Relaxed structures: P-31m Ta2N(10-10) on Pnma Co2Si(001)

2 cells of Ta2N(10-10) on 3 of Co2Si(001), with [0001] along [100]; the film is strained by +4.0% and −2.5% in the plane and +0.0% along its normal. The learned potential PET-MAD placed the film on the substrate, for up to three pairs of terminations. DFT then relaxed up to 6 Å on each side of the interface, with the rest of the substrate held and the rest of the film rigid, and the same atoms of each slab alone.

The interface (48 Co, 18 N, 24 Si and 36 Ta atoms), relaxed in r2SCAN+rVV10:
126
Lattice="0 4.7977 0 -10.9778 0 0 0 0 40.32" pbc="T T F"
Co -10.064 1.403 6.864
Co -6.404 1.403 6.864
Co -2.745 1.403 6.864
Si -10.066 3.732 7.016
Si -6.407 3.732 7.016
Si -2.747 3.732 7.016
Co -8.235 0.183 7.78
Co -4.576 0.183 7.78
Co -0.917 0.183 7.78
Co -8.236 2.614 8.134
Co -4.577 2.614 8.134
Co -0.918 2.614 8.134
Si -10.064 1.503 9.048
Si -6.405 1.503 9.048
Si -2.746 1.503 9.048
Co -10.064 3.973 9.31
Co -6.405 3.973 9.31
Co -2.745 3.973 9.31
Co -8.235 0.811 10.151
Co -4.576 0.811 10.151
Co -0.917 0.811 10.151
Si -8.233 3.324 10.433
Si -4.574 3.324 10.433
Si -0.915 3.324 10.433
Co -10.063 2.221 11.25
Co -6.404 2.221 11.25
Co -2.744 2.221 11.25
Co -10.063 4.617 11.682
Co -6.404 4.617 11.682
Co -2.745 4.617 11.682
Si -8.233 0.953 12.448
Si -4.574 0.953 12.448
Si -0.915 0.953 12.448
Co -8.233 3.225 12.734
Co -4.574 3.225 12.734
Co -0.915 3.225 12.734
Co -10.063 1.573 13.639
Co -6.404 1.573 13.639
Co -2.744 1.573 13.639
Si -10.063 3.844 13.925
Si -6.404 3.844 13.925
Si -2.744 3.844 13.925
Co -8.239 0.178 14.699
Co -4.563 0.188 14.678
Co -0.923 0.203 14.727
Co -8.265 2.567 15.102
Co -4.544 2.603 15.152
Co -0.928 2.608 15.173
Si -6.424 1.446 15.912
Si -2.716 1.452 15.946
Si -10.104 1.465 15.968
Co -10.145 3.98 16.249
Co -6.37 3.952 16.196
Co -2.716 3.947 16.318
Co -4.574 0.838 16.976
Co -8.273 0.789 17.08
Co -0.93 0.882 17.186
Si -8.258 3.274 17.214
Si -4.526 3.358 17.515
Si -0.93 3.41 17.638
Co -6.435 2.194 18.163
Co -10.045 2.262 18.303
Co -2.7 2.209 18.436
Co -6.325 4.588 18.537
Co -10.098 4.685 18.682
Si -4.576 1.038 19.084
Co -2.7 4.54 19.169
Si -8.127 1.07 19.294
Co -8.194 3.519 19.446
Si -0.898 0.981 19.471
Co -4.782 3.128 19.869
Co -0.431 3.313 20.213
Ta -9.794 0.417 21.241
Ta -2.646 2.636 21.216
N -0.648 1.61 21.255
Ta -4.438 0.44 21.47
Ta -7.945 2.587 21.488
N -6.191 1.516 21.578
Ta -1.589 0.321 22.71
Ta -10.757 2.789 22.767
N -8.919 3.948 22.767
N -3.385 3.929 22.768
Ta -7.061 0.268 22.922
Ta -5.275 2.801 22.872
Ta -9.825 0.331 24.32
N -0.681 1.526 24.288
Ta -2.499 2.745 24.311
Ta -4.294 0.312 24.381
N -6.164 1.531 24.392
Ta -8.018 2.755 24.414
Ta -1.564 0.318 25.85
Ta -7.068 0.331 25.918
N -8.923 1.516 25.89
N -3.396 1.542 25.878
Ta -10.757 2.736 25.869
Ta -5.247 2.733 25.904
Ta -9.824 0.311 27.399
Ta -4.335 0.311 27.399
Ta -7.985 2.749 27.394
Ta -2.496 2.749 27.394
N -6.157 3.928 27.395
N -0.668 3.928 27.395
Ta -7.067 0.324 28.922
Ta -1.578 0.324 28.922
N -8.903 1.528 28.912
N -3.414 1.528 28.912
Ta -10.741 2.732 28.925
Ta -5.252 2.732 28.925
Ta -9.805 0.313 30.429
Ta -4.316 0.313 30.429
Ta -8.004 2.743 30.43
Ta -2.515 2.743 30.43
N -6.159 1.528 30.463
N -0.67 1.528 30.463
Ta -7.101 0.298 31.98
Ta -1.612 0.298 31.98
Ta -10.702 2.755 31.985
Ta -5.214 2.755 31.985
N -8.901 3.928 32.038
N -3.412 3.928 32.038
Ta -9.876 0.532 33.342
Ta -4.387 0.532 33.342
Ta -7.928 2.524 33.349
Ta -2.439 2.524 33.349
N -6.161 1.525 33.491
N -0.672 1.525 33.491

The strained slab of P-31m Ta2N(10-10) alone (18 N and 36 Ta atoms), relaxed in r2SCAN+rVV10:
54
Lattice="0 4.7977 0 -10.9778 0 0 0 0 25.6" pbc="T T F"
N -6.277 1.45 6.769
N -0.788 1.45 6.769
Ta -10.015 0.417 6.879
Ta -4.526 0.417 6.879
Ta -8.027 2.482 6.879
Ta -2.538 2.482 6.879
Ta -7.202 0.212 8.202
Ta -1.714 0.212 8.202
Ta -10.839 2.687 8.201
Ta -5.35 2.687 8.201
N -9.021 3.849 8.168
N -3.532 3.849 8.168
Ta -9.918 0.24 9.745
Ta -4.428 0.24 9.745
Ta -8.124 2.66 9.744
Ta -2.635 2.659 9.744
N -6.276 1.45 9.755
N -0.787 1.45 9.755
Ta -7.178 0.242 11.278
Ta -1.689 0.242 11.278
N -9.022 1.45 11.294
N -3.533 1.45 11.295
Ta -10.865 2.658 11.278
Ta -5.376 2.658 11.278
Ta -9.941 0.232 12.803
Ta -4.453 0.232 12.803
Ta -8.103 2.67 12.798
Ta -2.614 2.67 12.798
N -6.275 3.849 12.799
N -0.786 3.849 12.799
Ta -7.185 0.245 14.325
Ta -1.696 0.245 14.325
N -9.021 1.449 14.315
N -3.532 1.449 14.315
Ta -10.858 2.653 14.328
Ta -5.369 2.653 14.328
Ta -9.923 0.234 15.833
Ta -4.434 0.234 15.833
Ta -8.121 2.664 15.833
Ta -2.632 2.664 15.833
N -6.277 1.449 15.866
N -0.788 1.449 15.866
Ta -7.219 0.219 17.384
Ta -1.73 0.219 17.384
Ta -10.82 2.676 17.389
Ta -5.331 2.676 17.389
N -9.019 3.849 17.441
N -3.53 3.849 17.441
Ta -9.994 0.453 18.746
Ta -4.505 0.453 18.746
Ta -8.046 2.445 18.752
Ta -2.557 2.445 18.752
N -6.279 1.446 18.895
N -0.79 1.446 18.895
